Relaxed point defects in SrGeP2O8 (C2/c)

Each is one defect in a periodic cell, named by the atoms that it adds and removes. Nearby atoms may have rearranged, and its site needn't be the most stable one. Unless it was free, the lattice is the bulk crystal's, which may come from another functional.

Fe in place of one Sr atom (FeGe10O80P20Sr9, charge +1, atomic moments summing to 4.8 μB), relaxed in HSE06:
120
Lattice="-8.1205 7.615 0.0129 4.7595 7.615 7.1341 3.3609 10.1534 -7.147" pbc="T T T"
O 0.48 12.577 -6.424
O -1.736 13.877 -5.669
P 0.249 11.398 -5.482
Sr 2.512 8.441 -5.36
P -3.194 13.892 -5.276
P -3.334 18.987 -5.195
O -1.155 11.358 -4.966
O -1.327 16.449 -5.041
Fe 2.68 12.931 -4.727
O -3.62 17.629 -4.552
O -3.494 12.555 -4.546
O 1.32 11.616 -4.36
O -3.424 15.051 -4.265
O 1.109 16.774 -4.324
O 4.615 12.51 -4.132
Ge -2.355 11.425 -3.566
Ge -2.382 16.465 -3.567
O 2.378 13.786 -3.039
O -1.322 7.76 -2.902
O -1.29 12.835 -2.857
O -1.376 17.945 -2.927
O 2.143 8.724 -2.816
O -5.902 11.323 -2.838
O -1.201 10.256 -2.632
O -1.195 15.349 -2.604
O -1.224 20.434 -2.627
O -3.451 11.515 -2.114
O 4.71 14.068 -2.081
O -3.507 16.577 -2.142
P -1.511 8.918 -1.895
P -1.486 14.011 -1.861
P -1.549 19.097 -1.904
P 3.239 14.012 -1.766
Sr 0.822 16.885 -1.798
Sr 0.791 6.537 -1.739
P 3.159 8.902 -1.728
P -4.913 11.484 -1.722
P 3.236 19.126 -1.669
Sr 0.696 11.569 -1.592
O -2.964 8.969 -1.479
O 5.199 16.601 -1.452
O -3.006 19.125 -1.49
O -2.935 14.045 -1.43
O 2.85 15.343 -1.101
O -5.263 7.738 -0.983
O 2.85 10.248 -1
O -5.222 12.806 -0.973
O -0.336 3.73 -0.929
O 2.979 20.443 -0.899
O -0.494 8.778 -0.799
O 2.934 12.833 -0.827
O -0.457 13.835 -0.778
O -0.535 18.911 -0.813
O -0.456 24.015 -0.751
O 2.994 7.753 -0.708
O -5.127 10.306 -0.734
O 3.047 17.936 -0.679
Ge -3.96 3.865 0.042
Ge -4.088 8.886 -0.046
Ge 4.018 11.394 -0.05
Ge -4.075 13.954 0.003
Ge 4.076 16.51 -0.033
O 5.085 15.071 0.639
O -3.07 7.484 0.668
O -3.029 12.525 0.697
O -3.041 17.612 0.652
O 0.485 6.534 0.808
O 0.394 11.506 0.833
O 0.497 16.666 0.757
O 0.544 21.662 0.766
O 5.164 12.573 0.879
O -2.86 5.006 1.023
O -2.951 10.018 0.95
O -2.903 15.11 0.95
O 5.309 17.66 0.982
O 0.217 1.604 1.06
O 2.943 6.24 1.446
O -5.339 8.853 1.351
O 2.886 11.351 1.378
O 2.966 16.412 1.395
P 4.88 13.895 1.642
P -3.215 6.339 1.711
P -3.22 11.355 1.692
P -3.206 16.452 1.669
Sr -0.857 8.594 1.799
Sr -0.879 13.687 1.811
P 1.513 16.465 1.841
Sr -0.844 18.778 1.752
P 1.49 6.291 1.888
P 1.459 11.361 1.887
O 3.466 8.795 2.095
O -4.678 11.309 2.124
O 3.428 13.882 2.052
O 1.199 4.938 2.621
O 1.198 10.023 2.623
O 1.201 15.132 2.573
O 5.91 14.041 2.723
O -2.175 16.645 2.744
O -2.203 11.51 2.783
O 1.338 7.434 2.931
O 1.29 12.54 2.871
O 1.367 17.629 2.852
Ge 2.362 13.967 3.538
Ge 2.423 3.899 3.592
Ge 2.388 8.879 3.565
O 3.435 10.317 4.203
O -4.627 12.88 4.281
O -1.172 8.834 4.411
O 3.544 12.819 4.44
O -1.201 13.791 4.366
O 3.588 7.756 4.539
O 1.32 8.981 5.039
O 1.268 14.066 4.993
P 3.314 11.49 5.218
P 3.302 6.429 5.284
Sr -2.455 11.658 5.349
Sr -2.505 16.871 5.253
P -0.176 14.004 5.442
O 1.886 11.535 5.723
O -0.314 12.855 6.47

Fe in place of one Sr atom (FeGe10O80P20Sr9, atomic moments summing to 3.9 μB), loosely relaxed in HSE06:
120
Lattice="-8.1205 7.615 0.0129 4.7595 7.615 7.1341 3.3609 10.1534 -7.147" pbc="T T T"
O 0.395 12.536 -6.466
O -1.778 13.879 -5.684
P 0.199 11.387 -5.473
Sr 2.502 8.528 -5.353
P -3.23 13.904 -5.272
P -3.293 19.01 -5.209
O -1.237 11.34 -5.008
O -1.317 16.438 -5.043
Fe 2.675 13.012 -4.774
O -3.53 12.57 -4.534
O -3.587 17.647 -4.546
O 1.228 11.573 -4.362
O -3.44 15.068 -4.264
O 1.121 16.745 -4.339
O 4.713 12.512 -4.141
Ge -2.369 11.424 -3.576
Ge -2.385 16.491 -3.577
O -1.331 7.768 -2.914
O -1.309 12.842 -2.874
O 2.301 13.775 -2.929
O -1.352 17.945 -2.91
O 2.151 8.742 -2.795
O -5.919 11.324 -2.816
O -1.205 10.264 -2.624
O -1.208 15.352 -2.615
O -1.192 20.44 -2.595
O -3.461 11.514 -2.117
O 4.696 14.064 -2.088
O -3.496 16.583 -2.133
P -1.513 8.921 -1.898
P -1.49 14.015 -1.873
P -1.52 19.098 -1.886
Sr 0.833 16.843 -1.81
Sr 0.79 6.544 -1.741
P 3.173 8.916 -1.712
P -4.919 11.482 -1.71
Sr 0.777 11.644 -1.716
P 3.228 14.003 -1.742
P 3.211 19.119 -1.687
O -2.968 8.969 -1.481
O 5.187 16.597 -1.46
O -2.973 19.126 -1.46
O -2.938 14.047 -1.433
O -5.259 7.736 -0.988
O 2.871 10.257 -0.978
O -5.22 12.808 -0.96
O 2.869 15.34 -1.049
O -0.356 3.74 -0.927
O 2.94 20.444 -0.933
O -0.502 8.751 -0.802
O 2.978 12.841 -0.753
O -0.461 13.843 -0.791
O -0.506 18.899 -0.797
O -0.467 24.022 -0.76
O 3.003 7.758 -0.7
O -5.121 10.307 -0.718
O 3.022 17.931 -0.699
Ge -3.984 3.838 0.036
Ge -4.079 8.878 -0.035
Ge 4.041 11.411 -0.027
Ge -4.065 13.957 0.01
Ge 4.063 16.507 -0.032
O 5.096 15.075 0.65
O -3.051 7.466 0.655
O -3.007 12.53 0.692
O -3.022 17.615 0.679
O 0.507 6.528 0.792
O 0.449 11.518 0.779
O 0.477 16.651 0.761
O 0.505 21.681 0.775
O -2.917 10.022 0.938
O 5.199 12.575 0.918
O 0.324 1.579 0.981
O -2.881 4.988 1.003
O -2.892 15.114 0.961
O 5.251 17.648 0.964
O -5.265 8.823 1.379
O 2.923 11.342 1.413
O 2.945 16.411 1.401
O 2.959 6.242 1.453
P -3.21 6.32 1.699
P -3.19 11.355 1.686
P 4.896 13.908 1.657
P -3.198 16.452 1.69
Sr -0.853 8.567 1.787
Sr -0.859 13.678 1.79
P 1.496 16.461 1.845
Sr -0.843 18.767 1.769
P 1.5 6.283 1.883
P 1.477 11.361 1.864
O 3.467 8.792 2.094
O -4.639 11.316 2.132
O 3.438 13.886 2.057
O 1.217 4.941 2.618
O 1.195 10.024 2.598
O 1.191 15.125 2.577
O -2.163 11.513 2.768
O 5.91 14.075 2.75
O -2.185 16.639 2.782
O 1.338 7.436 2.919
O 1.291 12.538 2.854
O 1.338 17.621 2.86
Ge 2.359 13.966 3.532
Ge 2.38 8.88 3.56
Ge -5.706 11.47 3.597
O 3.425 10.312 4.209
O -4.64 12.867 4.28
O -1.185 8.816 4.383
O 3.534 12.819 4.436
O -1.199 13.793 4.353
O 3.574 7.75 4.531
O 1.298 8.984 5.023
O 1.266 14.06 4.99
P 3.298 11.491 5.218
P 3.286 6.42 5.274
Sr -2.471 11.683 5.354
P -0.18 14.002 5.435
Sr -2.542 16.862 5.353
O 1.866 11.533 5.711
O -0.325 12.852 6.46

Fe in place of one Sr atom (FeGe10O80P20Sr9, charge -1, atomic moments summing to 2.9 μB), loosely relaxed in HSE06:
120
Lattice="-8.1205 7.615 0.0129 4.7595 7.615 7.1341 3.3609 10.1534 -7.147" pbc="T T T"
O 0.334 12.512 -6.469
O -1.802 13.887 -5.693
P 0.117 11.371 -5.483
Sr 2.526 8.627 -5.367
P -3.248 13.925 -5.267
P -3.263 18.972 -5.297
O -1.337 11.334 -5.063
O -1.288 16.429 -5.026
O -3.561 12.593 -4.524
O -3.538 17.667 -4.492
Fe 2.63 12.732 -4.439
O 1.072 11.457 -4.317
O 4.684 12.561 -4.324
O -3.44 15.09 -4.259
O 1.15 16.736 -4.349
Ge -2.392 11.43 -3.58
Ge -2.37 16.508 -3.567
O -1.331 7.769 -2.908
O -1.322 12.845 -2.89
O -1.315 17.926 -2.865
O 2.17 8.772 -2.797
O -5.918 11.322 -2.809
O 2.101 13.873 -2.73
O -1.221 10.268 -2.644
O -1.204 15.348 -2.607
O -1.232 20.436 -2.641
O 4.608 14.035 -2.161
O -3.466 11.514 -2.111
O -3.478 16.585 -2.11
P -1.513 8.933 -1.902
P -1.504 14.008 -1.88
P -1.509 19.111 -1.886
Sr 0.81 11.663 -1.753
Sr 0.863 16.797 -1.839
Sr 0.796 6.535 -1.744
P 3.185 8.929 -1.706
P -4.924 11.475 -1.698
P 3.171 14.016 -1.687
P 3.202 19.121 -1.698
O -2.965 8.968 -1.473
O -2.958 14.046 -1.455
O 5.161 16.577 -1.48
O -2.96 19.131 -1.45
O -0.308 3.771 -0.966
O -5.238 7.729 -0.973
O 2.891 10.259 -0.952
O 2.928 20.451 -0.953
O -5.223 12.802 -0.949
O 2.888 15.351 -0.947
O -0.492 8.772 -0.815
O -0.494 13.825 -0.784
O -0.484 18.965 -0.796
O -0.497 23.971 -0.784
O 3.002 7.758 -0.709
O -5.113 10.301 -0.707
O 3.005 12.846 -0.683
O 3.004 17.932 -0.715
Ge -3.986 3.833 0.037
Ge -4.064 8.875 -0.011
Ge 4.059 11.423 -0.01
Ge -4.062 13.965 0.001
Ge 4.058 16.507 -0.024
O 0.509 1.258 0.721
O -3.018 7.463 0.657
O -2.989 12.55 0.685
O 5.118 15.083 0.659
O -2.995 17.631 0.692
O 0.534 6.567 0.773
O 0.473 11.523 0.766
O 0.475 16.649 0.756
O 0.486 21.709 0.781
O -2.885 10.046 0.931
O 5.225 12.584 0.944
O -2.877 15.129 0.939
O 5.209 17.648 0.931
O -2.887 4.988 0.979
O 2.946 11.343 1.438
O 2.941 16.43 1.427
O 2.979 6.273 1.451
O -5.158 8.812 1.451
P -3.187 6.31 1.695
P -3.179 11.373 1.679
P 4.922 13.926 1.672
P -3.177 16.456 1.69
Sr -0.84 8.576 1.775
Sr -0.861 13.679 1.788
P 1.488 16.468 1.849
Sr -0.842 18.781 1.772
P 1.516 6.314 1.874
P 1.492 11.37 1.86
O 3.493 8.802 2.104
O -4.629 11.343 2.105
O 3.458 13.903 2.06
O 1.227 5.004 2.623
O 1.205 10.043 2.606
O 1.186 15.127 2.576
O -2.16 11.539 2.771
O 1.293 12.555 2.839
O 5.926 14.097 2.772
O -2.151 16.624 2.772
O 1.342 7.48 2.894
O 1.297 17.624 2.865
Ge 2.362 3.847 3.523
Ge 2.364 13.972 3.527
Ge 2.386 8.888 3.564
O 3.436 10.302 4.217
O -4.672 12.841 4.262
O -1.186 8.816 4.363
O 3.53 12.816 4.416
O -1.201 13.811 4.355
O 3.563 7.729 4.525
O 1.293 8.983 5.023
O 1.269 14.052 4.983
P 3.316 11.494 5.215
P 3.258 6.392 5.253
Sr -2.504 11.684 5.354
P -0.175 14.003 5.437
Sr -2.541 16.836 5.386
O 1.89 11.522 5.722
O -0.329 12.842 6.446

Fe in place of one Sr atom (FeGe10O80P20Sr9, charge -2, atomic moments summing to 3.9 μB), relaxed in HSE06:
120
Lattice="-8.1205 7.615 0.0129 4.7595 7.615 7.1341 3.3609 10.1534 -7.147" pbc="T T T"
O 0.766 12.607 -5.936
O -1.883 13.885 -5.525
Sr 2.514 8.785 -5.386
P 0.277 11.297 -5.312
P -3.275 18.954 -5.332
P -3.309 13.898 -5.161
O -1.213 11.378 -4.984
Fe 1.93 13.787 -4.876
O -1.134 16.418 -4.947
O 4.531 12.612 -4.511
O -3.501 17.712 -4.415
O -3.596 12.626 -4.286
O -3.557 15.178 -4.29
O 1.18 10.968 -4.147
O 1.067 17.339 -4.011
Ge -2.363 11.421 -3.556
Ge -2.374 16.455 -3.58
O 2.069 13.901 -2.886
O -1.299 7.647 -2.813
O 2.171 8.627 -2.801
O -5.835 11.291 -2.793
O -1.236 12.728 -2.751
O -1.353 20.306 -2.832
O -1.255 10.148 -2.707
O -1.211 15.249 -2.656
O -1.343 17.791 -2.729
O 4.539 13.965 -2.242
O -3.481 16.504 -2.095
O -3.392 11.412 -2.026
P -1.5 8.865 -1.879
P -1.598 19.079 -1.933
Sr 0.813 6.352 -1.77
P -1.464 13.961 -1.84
P 3.105 13.973 -1.782
P 3.18 8.826 -1.719
P -4.863 11.402 -1.658
Sr 0.737 11.361 -1.705
Sr 0.759 16.743 -1.666
P 3.283 19.181 -1.663
Sr 0.766 21.41 -1.689
O 5.138 16.485 -1.544
O -3.058 19.101 -1.54
O -2.939 8.871 -1.42
O -2.921 13.98 -1.429
O -0.152 3.87 -1.093
O 2.851 10.158 -0.971
O 2.854 15.259 -0.965
O -5.171 12.719 -0.891
O 2.856 12.744 -0.87
O 2.954 17.829 -0.924
O -5.17 7.617 -0.804
O -0.445 8.838 -0.813
O -0.57 19.114 -0.827
O -0.54 23.83 -0.805
O 2.996 7.669 -0.709
O -5.096 10.206 -0.707
O -0.445 13.895 -0.738
O 3.074 20.314 -0.673
Ge 3.983 11.412 -0.093
Ge 4.044 16.538 -0.09
Ge -4.012 4.133 0.006
Ge -4.045 13.941 0.024
Ge -4.025 8.813 0.058
O -3.04 17.678 0.618
O 0.543 1.056 0.653
O 0.549 6.629 0.74
O -2.951 12.585 0.745
O 5.117 15.181 0.718
O -2.894 7.484 0.762
O 0.393 11.343 0.814
O 5.118 12.655 0.778
O 0.419 16.667 0.786
O 5.186 17.769 0.769
O -2.877 10.078 0.949
O -2.876 15.177 0.906
O 0.384 21.51 0.904
O 2.896 11.38 1.371
O 2.912 16.515 1.351
O 2.979 6.278 1.474
O -5.141 8.815 1.506
O -2.227 5.26 1.645
P 4.874 13.942 1.62
P -3.19 16.516 1.636
P -3.203 11.392 1.711
Sr -0.77 8.807 1.827
Sr -0.869 13.796 1.775
P 1.479 16.515 1.842
Sr -0.891 18.976 1.814
P 1.506 6.36 1.853
P 1.466 11.357 1.869
P -2.994 6.52 1.986
O -4.684 11.365 2.021
O 3.409 13.966 2.004
O 3.484 8.814 2.061
O 1.151 5.041 2.579
O 1.232 15.189 2.592
O 1.29 10.097 2.733
O 1.235 12.618 2.729
O 5.891 13.948 2.721
O -2.162 16.758 2.691
O -2.238 11.556 2.846
O 1.298 17.693 2.824
O 1.34 7.52 2.876
Ge 2.266 3.793 3.413
Ge 2.352 13.945 3.515
Ge 2.461 8.855 3.602
O -1.161 14.53 4.104
O 3.646 10.168 4.209
O -4.723 12.708 4.231
O 3.567 12.723 4.225
O -1.074 9.199 4.376
O 3.593 7.594 4.47
O 1.206 13.972 4.934
O 1.383 8.921 5.072
P 3.432 11.435 5.114
P 3.248 6.267 5.212
P -0.293 14.107 5.257
Sr -2.41 16.668 5.278
O 2.045 11.374 5.616
O -0.782 12.799 5.841

Fe in place of one Sr atom (FeGe10O80P20Sr9, charge -3, atomic moments summing to 4.7 μB), loosely relaxed in HSE06:
120
Lattice="-8.1205 7.615 0.0129 4.7595 7.615 7.1341 3.3609 10.1534 -7.147" pbc="T T T"
O 0.43 12.584 -6.405
P -3.427 18.615 -5.675
O 3.859 12.253 -5.587
O -1.731 13.93 -5.648
Sr 2.593 8.602 -5.484
P 0.222 11.456 -5.385
P -3.192 13.965 -5.273
O -1.268 11.421 -5.048
O -1.273 16.47 -5.022
O -3.532 12.64 -4.53
Fe 3.188 13.621 -4.473
O 1.165 16.835 -4.351
O -3.536 17.779 -4.364
O -3.409 15.138 -4.29
O 1.148 11.584 -4.219
Ge -2.382 11.465 -3.612
Ge 5.641 13.735 -3.531
Ge -2.356 16.561 -3.548
O 2.242 8.628 -2.914
O -5.922 11.294 -2.879
O -1.321 12.845 -2.85
O -1.195 17.887 -2.88
O -1.278 7.749 -2.847
O 2.28 14.11 -2.775
O -1.235 10.266 -2.739
O -1.203 15.343 -2.601
O -1.009 20.391 -2.559
O -3.478 11.525 -2.146
O -3.462 16.578 -2.094
P -1.497 8.974 -1.923
P -1.521 14.019 -1.859
P -1.404 19.061 -1.873
Sr 0.842 6.615 -1.803
P 3.173 8.895 -1.771
P -4.944 11.469 -1.759
Sr 0.907 16.787 -1.817
Sr 0.761 11.613 -1.69
O 4.618 14.061 -1.691
O -2.87 19.104 -1.561
P 3.221 19.154 -1.629
O -2.944 8.993 -1.497
P 3.145 14.101 -1.503
O -2.974 14.052 -1.448
O 5.054 16.624 -1.446
O -5.147 7.758 -1.116
O 2.763 10.198 -1.074
O -5.26 12.794 -1.021
O -0.254 3.724 -0.941
O 2.981 20.507 -0.913
O -0.665 23.624 -0.908
O -0.463 8.953 -0.842
O -5.135 10.297 -0.771
O -0.516 13.837 -0.755
O 2.794 15.432 -0.761
O 2.997 7.743 -0.742
O 2.668 12.904 -0.667
O -0.436 18.824 -0.741
O 2.996 18.001 -0.617
Ge -4.08 8.895 -0.046
Ge 4.037 11.442 -0.029
Ge -4.124 13.943 -0.001
Ge -3.916 3.859 0.083
Ge 4.062 16.576 0.079
O -7.367 7.649 0.351
O 0.49 6.921 0.629
O -3.026 7.497 0.638
O -3.03 12.537 0.638
O 0.575 21.718 0.746
O 5.144 15.203 0.8
O 0.506 16.59 0.784
O -2.885 17.55 0.823
O -2.902 10.038 0.892
O 0.421 11.468 0.871
O -2.825 5.039 1.026
O 5.351 12.688 0.966
O -2.938 15.039 0.985
O 5.274 17.73 0.998
O -5.294 8.796 1.319
O 2.816 6.237 1.375
O 2.914 11.307 1.549
P -3.227 11.369 1.648
O 2.979 16.506 1.554
P -3.171 6.374 1.703
P 4.982 13.965 1.722
Sr -0.855 18.776 1.737
P 1.345 6.426 1.764
Sr -0.851 8.754 1.782
Sr -0.866 13.689 1.793
P -3.16 16.373 1.759
P 1.474 11.366 1.947
P 1.504 16.483 1.896
O -4.646 11.313 2.074
O 3.498 13.904 2.081
O 3.495 8.765 2.154
O 0.781 5.186 2.376
O -2.165 11.54 2.709
O 1.229 15.16 2.661
O 1.17 10.075 2.752
O 1.267 17.685 2.846
O 1.286 7.534 2.875
O 1.272 12.603 2.867
O 5.948 14.127 2.855
O -2.157 16.399 2.884
Ge 2.417 13.954 3.54
Ge 2.377 8.853 3.601
O -4.959 12.849 4.072
O 3.468 10.244 4.273
O -1.099 13.716 4.349
O -1.169 8.859 4.432
O 3.594 12.767 4.412
O 3.515 7.649 4.565
O 1.37 14.007 5.021
O 1.309 8.979 5.087
P 3.109 6.267 5.182
P 3.373 11.462 5.237
Sr -2.463 11.695 5.325
P -0.089 13.981 5.43
Sr -2.546 16.719 5.355
O 1.952 11.527 5.759
O -0.247 12.885 6.501

Fe in place of one Sr atom (FeGe10O80P20Sr9, charge -4, atomic moments summing to 3.9 μB), loosely relaxed in HSE06:
120
Lattice="-8.1205 7.615 0.0129 4.7595 7.615 7.1341 3.3609 10.1534 -7.147" pbc="T T T"
Ge -0.646 13.933 -7.037
O 0.455 12.663 -6.216
O -1.82 13.98 -5.608
P -3.47 18.818 -5.631
Sr 2.45 8.854 -5.437
P 0.171 11.382 -5.417
O 3.877 12.479 -5.361
P -3.292 13.943 -5.267
O -1.394 16.594 -5.118
O -1.308 11.432 -5.038
O -3.602 15.257 -4.489
O -3.613 17.896 -4.372
O 1.14 11.199 -4.298
O -3.518 12.732 -4.316
O 1.045 16.693 -4.252
Ge -2.465 16.59 -3.655
Ge -2.382 11.431 -3.563
Ge -2.433 21.309 -3.625
O -5.908 11.397 -2.857
O -1.355 15.229 -2.927
O 2.125 8.817 -2.795
O -1.261 10.149 -2.777
O -1.319 17.811 -2.825
O -1.226 7.631 -2.709
O -1.257 12.721 -2.738
O 1.825 13.926 -2.512
O -0.879 20.219 -2.319
O -3.506 16.55 -2.16
O -3.461 11.428 -2.084
O 4.373 14.109 -2.15
P -1.572 14.036 -1.972
P -1.489 8.914 -1.867
Sr 0.88 11.572 -1.857
Sr 0.862 6.586 -1.736
P 3.17 8.909 -1.724
P -4.937 11.438 -1.722
Sr 0.719 16.421 -1.709
P -1.414 18.932 -1.746
O -3.042 13.999 -1.608
P 3.012 13.996 -1.599
P 3.091 19.055 -1.568
P -1.318 4.067 -1.506
O -2.947 8.898 -1.464
O 5.081 16.464 -1.453
O -2.905 19.119 -1.42
O -5.085 7.623 -0.879
O 2.923 10.193 -0.905
O -5.208 12.717 -0.888
O -0.593 14.182 -0.854
O 2.992 7.683 -0.809
O -0.463 8.969 -0.783
O -5.173 10.19 -0.84
O 2.934 12.712 -0.719
O 2.774 15.239 -0.675
O 2.765 17.787 -0.7
O 2.885 20.348 -0.71
O -0.657 23.537 -0.714
O -0.553 18.472 -0.599
O -0.691 4.905 -0.379
Ge -4.051 8.926 0.026
Ge 4.063 11.429 0.008
Ge -4.014 13.962 -0.035
Ge 3.981 16.503 -0.008
O -7.478 7.947 0.37
O 0.57 11.968 0.586
O -2.815 12.654 0.595
O 0.685 6.968 0.701
O -2.786 15.213 0.678
O -2.903 17.753 0.749
O -2.98 7.587 0.795
O -2.82 10.112 0.824
O 5.122 15.192 0.819
O 5.128 17.774 0.782
O 0.479 21.407 0.756
O 5.208 12.671 0.906
O 0.511 16.322 0.868
O -2.994 5.082 0.993
Fe -0.063 4.038 1.236
O 3.042 6.346 1.426
O -5.323 8.94 1.368
O 2.915 11.353 1.449
P -3.09 11.464 1.582
P -3.087 16.451 1.582
O 2.986 16.484 1.567
P -3.257 6.382 1.743
Sr -0.742 13.941 1.677
P 4.944 13.96 1.721
P 1.574 6.522 1.831
P 1.414 11.506 1.751
Sr -0.835 18.972 1.796
Sr -0.854 8.654 1.923
O -4.52 11.473 1.931
O 3.643 8.75 2.03
P 1.525 16.443 1.957
O 3.487 13.924 2.141
O 1.067 5.147 2.327
O 0.88 10.234 2.338
O -1.977 16.479 2.617
O -2.056 11.591 2.669
O 1.287 12.651 2.819
O 5.968 14.029 2.813
O 1.237 17.751 2.754
O 1.303 15.233 2.897
O 1.413 7.529 2.966
Ge 2.43 13.887 3.619
Ge 2.479 9.05 3.752
O -4.778 12.702 4.222
O 3.576 12.596 4.37
O -1.102 13.914 4.361
O -1.285 8.946 4.471
O 3.656 7.504 4.687
O 1.379 13.895 5.107
Sr -2.35 16.285 5.104
O 1.168 8.834 5.238
P 3.192 6.172 5.284
Sr -2.477 11.62 5.274
O 4.246 10.437 5.489
P -0.088 13.935 5.477
O 1.946 11.42 5.831
O -0.354 12.717 6.382
